Relaxed structures from a DFT study of an adatom of Na on free-standing monolayer InSe

They can include metastable forms and reference structures, such as a clean host or a free molecule. Learned potentials proposed many of the starting structures, and made any amorphous part.

A slab (In72NaSe72, charge -1), relaxed in HSE06:
145
Lattice="24.2335 0 0 -12.1167 20.9868 0 0 0 21" pbc="T T F"
Se 0.02 2.344 6.984
Se 4.057 2.332 7.038
Se 16.139 2.332 7.04
Se 20.175 2.343 6.985
Se 2.028 5.846 7.038
Se 18.167 5.845 7.04
Se -2.02 5.869 7.001
Se -4.042 9.342 7.043
Se 0.002 9.342 7.043
Se -2.02 12.831 7.047
Se -8.067 16.314 7.043
Se -4.035 16.321 7.047
Se -0.004 16.321 7.047
Se 4.028 16.314 7.043
Se 8.068 16.309 7.039
Se 12.126 16.309 7.038
Se -10.064 19.802 7
Se -6.045 19.817 7.043
Se 2.006 19.817 7.044
Se 6.025 19.802 7.001
Se 10.097 19.799 6.984
Se 8.082 2.332 7.051
Se 12.113 2.332 7.052
Se 6.063 5.833 7.053
Se 10.097 5.831 7.055
Se 14.131 5.833 7.053
Se 4.041 9.332 7.051
Se 8.078 9.328 7.055
Se 12.116 9.328 7.055
Se 16.154 9.332 7.052
Se -6.057 12.827 7.05
Se 2.017 12.827 7.05
Se 6.056 12.822 7.052
Se 10.097 12.82 7.053
Se 14.139 12.822 7.052
Se -2.019 19.819 7.05
In -2.02 3.516 8.184
In -12.101 20.978 8.183
In 8.063 20.978 8.185
In 8.083 0.001 8.304
In 12.111 0.001 8.304
In 2.031 3.505 8.261
In 6.069 3.502 8.303
In 10.097 3.5 8.308
In 14.125 3.502 8.304
In 18.165 3.504 8.264
In -4.041 7.009 8.281
In 0.002 7.009 8.28
In 4.048 7.004 8.303
In 8.082 6.998 8.309
In 12.113 6.998 8.309
In 16.147 7.003 8.304
In -6.061 10.499 8.304
In -2.02 10.502 8.298
In 2.022 10.499 8.304
In 6.06 10.493 8.308
In 10.097 10.49 8.309
In 14.134 10.493 8.308
In -8.075 13.987 8.304
In -4.038 13.993 8.304
In -0.002 13.993 8.304
In 4.036 13.987 8.304
In 8.076 13.98 8.304
In 12.119 13.98 8.303
In -10.087 17.481 8.281
In -6.051 17.486 8.299
In -2.02 17.488 8.304
In 2.012 17.486 8.299
In 6.048 17.481 8.281
In 10.097 17.477 8.262
In -8.065 20.983 8.28
In 4.027 20.983 8.282
In -2.02 3.548 10.981
In -12.074 20.962 10.98
In 8.035 20.963 10.982
In 4.052 -0.001 11.086
In 8.082 0 11.108
In 12.112 0 11.108
In 16.142 -0.001 11.088
In 2.087 3.537 11.074
In 6.078 3.503 11.108
In 10.097 3.5 11.113
In 14.117 3.503 11.109
In 18.111 3.536 11.077
In -4.044 7.009 11.087
In 0.006 7.009 11.086
In 4.053 7.011 11.108
In 8.082 6.999 11.113
In 12.112 6.999 11.113
In 16.142 7.01 11.109
In -6.06 10.498 11.108
In -2.02 10.5 11.102
In 2.021 10.498 11.108
In 6.06 10.493 11.113
In 10.097 10.489 11.113
In 14.135 10.493 11.113
In -8.075 13.988 11.108
In -4.038 13.992 11.108
In -0.001 13.993 11.108
In 4.036 13.988 11.108
In 8.072 13.973 11.109
In 12.123 13.973 11.109
In 10.097 17.413 11.075
In -10.089 17.479 11.087
In -6.054 17.487 11.102
In -2.02 17.488 11.108
In 2.014 17.487 11.103
In 6.05 17.479 11.087
Se -0.016 2.323 12.259
Se 20.214 2.322 12.264
Se -2.019 5.815 12.327
Se -10.111 19.829 12.327
Se 6.072 19.829 12.328
Se 10.098 19.842 12.261
Se 4.046 2.328 12.354
Se 8.082 2.329 12.369
Se 12.113 2.329 12.369
Se 16.149 2.328 12.355
Se 2.019 5.839 12.354
Se 6.06 5.831 12.366
Se 10.097 5.83 12.37
Se 14.135 5.831 12.366
Se 18.176 5.838 12.355
Se -4.037 9.326 12.357
Se -0.002 9.325 12.356
Se 4.037 9.333 12.369
Se 8.077 9.328 12.37
Se 12.117 9.328 12.37
Se 16.157 9.333 12.369
Se -6.056 12.827 12.365
Se -2.02 12.826 12.363
Se 2.017 12.827 12.365
Se 6.053 12.825 12.369
Se 10.097 12.824 12.366
Se 14.141 12.824 12.369
Se -8.079 16.327 12.356
Se -4.039 16.324 12.363
Se 0 16.324 12.363
Se 4.04 16.327 12.356
Se 8.071 16.32 12.355
Se 12.124 16.32 12.354
Se -6.062 19.821 12.356
Se -2.02 19.819 12.365
Se 2.023 19.821 12.357
Na 22.223 1.167 14.016

A slab (In72NaSe72, charge -1), relaxed in HSE06:
145
Lattice="24.2335 0 0 -12.1167 20.9868 0 0 0 21" pbc="T T F"
Se 9.988 12.773 6.776
Se 14.247 12.766 6.823
Se 14.135 5.808 6.943
Se 18.2 5.805 6.948
Se 12.118 9.316 6.93
Se 16.202 9.283 6.93
Se 0.005 2.345 6.969
Se 4.029 2.318 7.013
Se 8.054 2.308 7.013
Se 12.096 2.313 6.984
Se 16.15 2.316 6.979
Se 20.211 2.315 6.976
Se -2.003 5.825 6.985
Se 2.028 5.831 6.997
Se 6.054 5.821 6.989
Se 10.082 5.81 6.962
Se -4.01 9.321 6.973
Se 0.014 9.338 6.991
Se 4.04 9.336 6.981
Se 8.064 9.31 6.958
Se -6.046 12.824 7.006
Se -2.015 12.836 7.006
Se 2.024 12.843 7.007
Se 6.049 12.847 6.989
Se -4.087 16.327 7.05
Se -0.023 16.33 7.023
Se 4.041 16.337 7.018
Se -6.095 19.797 7.049
Se -2.051 19.81 7.022
Se 2 19.816 7.006
Se 6.046 19.813 6.999
Se 12.09 16.24 7.094
Se -8.167 16.318 7.121
Se 8.14 16.373 7.131
Se 10.099 19.719 7.142
Se -10.097 19.762 7.098
In 14.168 10.496 8.144
In 0.007 0.015 8.237
In -2.01 3.49 8.236
In 10.08 3.492 8.236
In 14.123 3.491 8.217
In 18.183 3.483 8.213
In -4.033 6.989 8.219
In 0.01 7.004 8.239
In 4.048 7.007 8.24
In 8.078 6.999 8.227
In 12.113 6.996 8.187
In 16.167 6.969 8.189
In -6.048 10.479 8.217
In -2.011 10.498 8.244
In 2.033 10.505 8.246
In 6.072 10.505 8.222
In 10.096 10.538 8.16
In 12.1 13.735 8.157
In 8.127 13.962 8.219
In 4.03 20.979 8.248
In 8.069 20.974 8.247
In 2.016 3.495 8.254
In 6.04 3.496 8.257
In 16.118 13.944 8.274
In -4.047 13.982 8.273
In 0 13.994 8.266
In 4.05 14.001 8.265
In -6.132 17.465 8.318
In -2.056 17.481 8.283
In 2.009 17.487 8.265
In 6.061 17.496 8.289
In -8.103 20.982 8.316
In -4.078 20.965 8.282
In -0.026 20.978 8.256
In 10.204 17.389 8.496
In 14.029 17.443 8.499
In 14.181 10.447 10.944
In 12.433 14.093 10.938
In 16.128 0.006 11.048
In 0.057 0.061 11.007
In 20.098 0.107 11.032
In -2.017 3.516 11.038
In 10.08 3.503 11.035
In 14.114 3.501 11.015
In 18.156 3.525 11.011
In -4.032 6.993 11.017
In 0.015 7.019 11.036
In 4.065 7.031 11.039
In 12.11 7.001 10.983
In 16.164 6.97 10.985
In 8.109 7.052 11.024
In -6.037 10.455 11.017
In -2.003 10.5 11.043
In 2.049 10.513 11.045
In 6.103 10.528 11.02
In 10.174 10.635 10.964
In 8.185 14.02 11.026
In 4.009 0.044 11.115
In 2.03 3.531 11.059
In 6.062 3.537 11.056
In 16.172 13.89 11.091
In -4.033 13.981 11.07
In 0.016 13.994 11.065
In 4.082 14.01 11.063
In -6.185 17.461 11.115
In -2.069 17.479 11.081
In 1.998 17.489 11.064
In 6.043 17.515 11.08
In -4.084 20.97 11.081
In -0.033 20.984 11.054
In 13.703 16.695 11.224
In 10.186 17.505 11.343
Se 14.129 5.835 12.248
Se 12.129 9.333 12.2
Se 16.183 9.266 12.245
Se 8.154 9.4 12.238
Se 10.284 12.959 12.21
Se -10.112 19.81 12.212
Se 8.069 2.34 12.304
Se 12.104 2.339 12.288
Se 0 2.386 12.314
Se 4.051 2.405 12.338
Se 16.14 2.353 12.273
Se 20.165 2.413 12.307
Se 10.107 5.841 12.271
Se 18.176 5.836 12.272
Se -2.009 5.851 12.282
Se 2.039 5.873 12.295
Se 6.092 5.883 12.291
Se -4.012 9.308 12.284
Se 0.025 9.345 12.295
Se 4.08 9.361 12.289
Se 14.219 12.64 12.332
Se -6.001 12.751 12.316
Se -1.995 12.82 12.315
Se 2.051 12.838 12.308
Se 6.129 12.852 12.275
Se -4.089 16.313 12.325
Se -0.023 16.326 12.319
Se 4.017 16.339 12.325
Se 8.016 16.323 12.341
Se -2.042 19.821 12.324
Se 1.995 19.83 12.307
Se 6.029 19.86 12.328
Se 10.036 20.019 12.266
Se -8.135 16.202 12.373
Se -6.095 19.817 12.353
Se 11.908 16.877 13.165
Na 12.168 19.443 14.224

A slab (In72NaSe72, charge +1), relaxed in rev-vdW-DF2:
145
Lattice="24.2958 0 0 -12.1479 21.0408 0 0 0 21" pbc="T T F"
Se 0.018 2.348 6.889
Se 20.23 2.347 6.888
Se -2.024 5.877 6.913
Se -10.094 19.855 6.914
Se 6.046 19.855 6.914
Se 10.124 19.851 6.89
Se 4.062 2.34 6.953
Se 8.103 2.338 6.967
Se 12.144 2.338 6.967
Se 16.185 2.34 6.952
Se 6.079 5.847 6.967
Se 10.123 5.845 6.972
Se 14.168 5.847 6.966
Se 2.033 5.854 6.952
Se 18.214 5.854 6.951
Se -4.051 9.364 6.955
Se 0.003 9.363 6.956
Se 4.052 9.354 6.967
Se 8.1 9.351 6.973
Se 12.147 9.351 6.972
Se 16.196 9.355 6.967
Se -6.072 12.859 6.966
Se -2.024 12.862 6.964
Se 2.024 12.859 6.966
Se 6.073 12.855 6.968
Se 10.124 12.852 6.968
Se 14.175 12.855 6.967
Se -8.089 16.357 6.957
Se -4.045 16.363 6.964
Se -0.003 16.363 6.964
Se 4.041 16.357 6.957
Se 8.094 16.353 6.952
Se 12.153 16.353 6.952
Se -6.062 19.868 6.956
Se -2.024 19.87 6.966
Se 2.013 19.868 6.956
In -2.024 3.519 8.132
In -12.136 21.034 8.131
In 8.088 21.035 8.131
In 2.03 3.51 8.208
In 18.218 3.509 8.207
In -4.051 7.025 8.226
In 0.003 7.025 8.227
In -2.024 10.527 8.249
In -10.114 17.526 8.228
In -6.068 17.53 8.249
In 2.019 17.53 8.25
In 6.066 17.526 8.229
In 10.124 17.527 8.208
In -8.087 21.036 8.228
In 4.038 21.036 8.228
In 8.104 0 8.255
In 12.144 0 8.256
In 6.085 3.512 8.253
In 10.124 3.509 8.261
In 14.162 3.512 8.253
In 4.059 7.02 8.253
In 8.103 7.016 8.263
In 12.145 7.016 8.263
In 16.188 7.02 8.252
In -6.076 10.524 8.255
In 2.028 10.524 8.255
In 6.076 10.519 8.261
In 10.124 10.516 8.263
In 14.171 10.519 8.26
In -8.096 14.023 8.255
In -4.048 14.027 8.256
In 0 14.027 8.257
In 4.047 14.023 8.256
In 8.098 14.015 8.254
In 12.149 14.015 8.253
In -2.024 17.533 8.257
In -2.025 3.553 10.93
In -12.107 21.017 10.929
In 8.059 21.018 10.929
In 4.065 -0.001 11.036
In 16.183 -0.002 11.036
In 2.089 3.544 11.02
In 18.159 3.543 11.019
In -4.056 7.027 11.034
In 0.007 7.026 11.035
In -10.114 17.522 11.036
In 6.066 17.522 11.037
In 10.124 17.459 11.021
In 8.103 0 11.063
In 12.145 0 11.063
In 6.091 3.513 11.062
In 10.124 3.509 11.069
In 14.156 3.513 11.061
In 4.064 7.025 11.062
In 8.103 7.016 11.071
In 12.144 7.016 11.071
In 16.184 7.025 11.061
In -6.075 10.524 11.062
In -2.024 10.525 11.056
In 2.027 10.524 11.063
In 6.076 10.519 11.07
In 10.124 10.515 11.071
In 14.171 10.519 11.069
In -8.096 14.023 11.063
In -4.048 14.027 11.064
In 0 14.028 11.065
In 4.048 14.024 11.064
In 8.096 14.009 11.062
In 12.152 14.009 11.062
In -6.069 17.531 11.057
In -2.024 17.533 11.065
In 2.021 17.531 11.057
Se -0.019 2.327 12.24
Se 20.266 2.327 12.242
Se 10.124 19.894 12.24
Se 4.048 2.333 12.34
Se 16.2 2.333 12.339
Se -2.025 5.824 12.307
Se 2.02 5.845 12.34
Se 18.227 5.845 12.339
Se -4.046 9.344 12.346
Se -0.002 9.344 12.346
Se -8.103 16.37 12.346
Se 4.055 16.37 12.347
Se 8.096 16.368 12.341
Se 12.152 16.368 12.341
Se -10.141 19.882 12.309
Se -6.081 19.873 12.346
Se 2.032 19.873 12.347
Se 6.093 19.882 12.308
Se 8.099 2.335 12.359
Se 12.149 2.335 12.359
Se 6.073 5.844 12.359
Se 10.124 5.843 12.363
Se 14.174 5.844 12.358
Se 4.047 9.352 12.359
Se 8.098 9.352 12.364
Se 12.149 9.352 12.363
Se 16.2 9.352 12.359
Se -6.073 12.858 12.356
Se -2.024 12.856 12.355
Se 2.024 12.858 12.357
Se 6.072 12.859 12.36
Se 10.124 12.859 12.359
Se 14.175 12.859 12.359
Se -4.051 16.366 12.355
Se 0.002 16.366 12.355
Se -2.024 19.871 12.357
Na 22.275 1.141 14.112

A slab (In72NaSe72, net moment 1 μB), relaxed in rev-vdW-DF2:
145
Lattice="24.2958 0 0 -12.1479 21.0408 0 0 0 21" pbc="T T F"
Se 0.019 2.349 6.931
Se 20.228 2.347 6.926
Se -2.025 5.881 6.949
Se -10.093 19.854 6.95
Se 6.044 19.855 6.947
Se 10.123 19.851 6.924
Se 4.064 2.338 6.983
Se 8.102 2.338 7
Se 12.144 2.338 6.997
Se 16.182 2.338 6.983
Se 6.077 5.847 7.002
Se 10.122 5.845 7.002
Se 14.168 5.847 6.998
Se 2.032 5.858 6.983
Se 18.215 5.858 6.981
Se -4.052 9.364 6.989
Se 0.002 9.363 6.991
Se 4.051 9.354 7
Se 8.099 9.35 7.002
Se 12.147 9.351 7
Se 16.195 9.354 6.998
Se -6.073 12.859 6.996
Se -2.025 12.862 6.993
Se 2.023 12.859 6.996
Se 6.072 12.855 6.998
Se 10.123 12.853 6.998
Se 14.174 12.855 6.998
Se -8.089 16.356 6.988
Se -4.046 16.363 6.993
Se -0.004 16.363 6.992
Se 4.041 16.357 6.987
Se 8.091 16.352 6.984
Se 12.156 16.352 6.982
Se -6.063 19.868 6.99
Se -2.025 19.87 6.995
Se 2.013 19.868 6.987
In -2.026 3.522 8.167
In 2.035 3.513 8.242
In 18.214 3.512 8.239
In 10.124 17.526 8.239
In -12.137 21.032 8.168
In 8.087 21.033 8.167
In 8.104 0 8.287
In 12.143 0 8.285
In 6.083 3.51 8.287
In 10.123 3.509 8.291
In 14.162 3.51 8.284
In -4.053 7.026 8.263
In 0.003 7.025 8.264
In 4.056 7.02 8.287
In 8.102 7.016 8.294
In 12.144 7.016 8.291
In 16.19 7.019 8.284
In -6.077 10.525 8.285
In -2.025 10.528 8.281
In 2.027 10.525 8.287
In 6.076 10.519 8.291
In 10.123 10.516 8.291
In 14.17 10.519 8.29
In -8.097 14.023 8.286
In -4.049 14.027 8.286
In -0.001 14.028 8.285
In 4.047 14.023 8.285
In 8.097 14.016 8.285
In 12.149 14.017 8.284
In -10.114 17.525 8.262
In -6.068 17.53 8.281
In -2.025 17.533 8.285
In 2.019 17.53 8.278
In 6.064 17.526 8.262
In -8.087 21.038 8.264
In 4.038 21.037 8.261
In -2.025 3.556 10.968
In -12.107 21.016 10.969
In 8.058 21.016 10.969
In 4.063 0 11.075
In 8.103 -0.001 11.096
In 12.143 -0.001 11.094
In 16.183 0 11.072
In 2.094 3.547 11.058
In 6.09 3.51 11.097
In 10.123 3.509 11.101
In 14.154 3.511 11.095
In 18.155 3.547 11.055
In -4.056 7.026 11.074
In 0.007 7.025 11.075
In 4.06 7.026 11.097
In 8.102 7.016 11.103
In 12.143 7.017 11.101
In 16.185 7.026 11.094
In -6.076 10.524 11.095
In -2.025 10.526 11.09
In 2.026 10.524 11.096
In 6.076 10.519 11.101
In 10.123 10.515 11.101
In 14.171 10.52 11.1
In -8.096 14.024 11.095
In -4.049 14.027 11.095
In -0.001 14.028 11.094
In 4.046 14.024 11.095
In 8.094 14.009 11.095
In 12.152 14.01 11.094
In -10.115 17.521 11.073
In -6.069 17.531 11.09
In -2.025 17.533 11.094
In 2.02 17.531 11.087
In 6.066 17.522 11.072
In 10.125 17.458 11.055
Se -0.014 2.33 12.276
Se 20.26 2.329 12.278
Se -2.026 5.827 12.349
Se -10.139 19.88 12.348
Se 6.088 19.881 12.346
Se 10.122 19.888 12.28
Se 4.052 2.333 12.381
Se 8.101 2.335 12.393
Se 12.146 2.334 12.391
Se 16.195 2.334 12.375
Se 2.022 5.849 12.382
Se 6.073 5.844 12.391
Se 10.124 5.844 12.394
Se 14.172 5.845 12.388
Se 18.224 5.849 12.378
Se -4.047 9.347 12.38
Se -0.002 9.347 12.38
Se 4.048 9.355 12.392
Se 8.098 9.352 12.394
Se 12.148 9.352 12.394
Se 16.199 9.354 12.39
Se -6.073 12.859 12.388
Se -2.025 12.858 12.386
Se 2.023 12.86 12.388
Se 6.07 12.859 12.391
Se 10.123 12.858 12.389
Se 14.176 12.859 12.391
Se -8.101 16.369 12.38
Se -4.049 16.365 12.386
Se 0.002 16.366 12.385
Se 4.052 16.369 12.379
Se 8.095 16.366 12.374
Se 12.153 16.365 12.377
Se -6.079 19.872 12.38
Se -2.024 19.869 12.388
Se 2.029 19.872 12.378
Na 22.247 1.181 14.076

A slab (In72NaSe72, charge -1), relaxed in rev-vdW-DF2:
145
Lattice="24.2958 0 0 -12.1479 21.0408 0 0 0 21" pbc="T T F"
Se 12.141 16.339 6.945
Se 8.097 2.34 7.04
Se 12.14 2.338 7.043
Se 16.185 2.339 7.038
Se -0.006 2.381 6.981
Se 4.051 2.356 7.021
Se 20.231 2.355 7.019
Se 6.069 5.849 7.037
Se 10.117 5.844 7.044
Se 14.165 5.843 7.043
Se 18.213 5.848 7.037
Se -2.034 5.858 7.029
Se 2.021 5.859 7.03
Se 8.088 9.346 7.039
Se 12.141 9.344 7.035
Se 16.195 9.346 7.036
Se -4.053 9.351 7.037
Se -0.006 9.355 7.035
Se 4.041 9.352 7.038
Se -6.068 12.847 7.027
Se 6.055 12.848 7.027
Se 10.104 12.84 7.015
Se 14.179 12.841 7.014
Se -2.026 12.854 7.036
Se 2.013 12.855 7.037
Se -8.067 16.343 6.985
Se 8.056 16.343 6.982
Se -4.041 16.359 7.028
Se -0.006 16.362 7.039
Se 4.028 16.358 7.03
Se -10.109 19.882 6.964
Se -6.059 19.87 7.017
Se -2.026 19.87 7.038
Se 2.012 19.87 7.038
Se 6.046 19.868 7.016
Se 10.096 19.881 6.963
In -0.007 0.019 8.193
In 10.106 17.518 8.193
In 14.176 17.519 8.193
In 4.057 0.006 8.271
In 8.103 0.003 8.325
In 12.141 0.001 8.332
In 16.18 0.002 8.323
In 20.225 0.005 8.27
In -2.034 3.519 8.3
In 2.021 3.52 8.301
In 6.077 3.515 8.325
In 10.12 3.508 8.334
In 14.162 3.507 8.332
In 18.205 3.514 8.323
In -0.006 7.02 8.323
In 4.046 7.018 8.328
In 8.092 7.012 8.332
In 12.141 7.01 8.331
In 16.189 7.012 8.33
In 20.237 7.017 8.326
In -2.029 10.519 8.328
In 2.016 10.52 8.33
In 6.064 10.517 8.327
In 10.115 10.509 8.322
In 14.168 10.509 8.32
In 18.219 10.515 8.324
In -4.049 14.022 8.32
In -0.006 14.025 8.329
In 4.037 14.022 8.322
In 8.083 14.016 8.3
In 12.141 14.014 8.266
In 16.2 14.015 8.3
In -6.066 17.53 8.301
In -2.026 17.533 8.328
In 2.013 17.533 8.328
In 6.055 17.529 8.302
In -0.01 0.055 10.995
In -10.095 17.497 10.997
In 10.081 17.5 10.996
In 4.119 0.043 11.089
In 8.113 0.004 11.137
In 12.141 0 11.143
In 16.171 0.003 11.135
In 20.163 0.042 11.088
In 2.024 3.519 11.114
In 6.081 3.521 11.138
In 10.121 3.508 11.145
In 14.161 3.507 11.143
In 18.2 3.52 11.136
In 22.258 3.518 11.113
In -0.007 7.019 11.134
In 4.045 7.018 11.139
In 8.093 7.013 11.143
In 12.141 7.007 11.142
In 16.188 7.011 11.141
In 20.238 7.016 11.137
In -2.028 10.52 11.139
In 2.016 10.52 11.141
In 6.064 10.517 11.138
In 10.111 10.502 11.134
In 14.171 10.5 11.132
In 18.218 10.515 11.135
In 12.141 13.945 11.085
In -4.051 14.023 11.13
In -0.005 14.025 11.14
In 4.038 14.024 11.133
In 8.085 14.017 11.113
In 16.198 14.014 11.111
In -6.068 17.531 11.114
In -2.025 17.532 11.139
In 2.015 17.532 11.139
In 6.056 17.531 11.115
Se 12.141 16.371 12.317
Se -10.143 19.863 12.293
Se 10.127 19.864 12.295
Se -0.007 2.32 12.388
Se 4.04 2.343 12.416
Se 8.092 2.337 12.432
Se 12.141 2.336 12.436
Se 16.19 2.336 12.429
Se 20.241 2.343 12.414
Se -2.03 5.839 12.421
Se 2.016 5.839 12.422
Se 6.066 5.849 12.436
Se 10.115 5.844 12.436
Se 14.166 5.844 12.434
Se 18.216 5.848 12.433
Se -0.007 9.349 12.432
Se 12.141 9.349 12.427
Se 16.196 9.349 12.43
Se -4.054 9.351 12.429
Se 4.041 9.353 12.432
Se 8.088 9.351 12.433
Se -6.083 12.86 12.418
Se -2.032 12.858 12.429
Se 2.019 12.858 12.432
Se 6.07 12.862 12.42
Se 10.111 12.855 12.411
Se 14.172 12.854 12.41
Se -8.123 16.373 12.385
Se -4.06 16.363 12.419
Se -0.006 16.362 12.433
Se 4.048 16.364 12.422
Se 8.112 16.375 12.386
Se -6.076 19.867 12.415
Se -2.028 19.867 12.435
Se 2.016 19.867 12.434
Se 6.062 19.867 12.416
Na 12.142 18.724 14.055
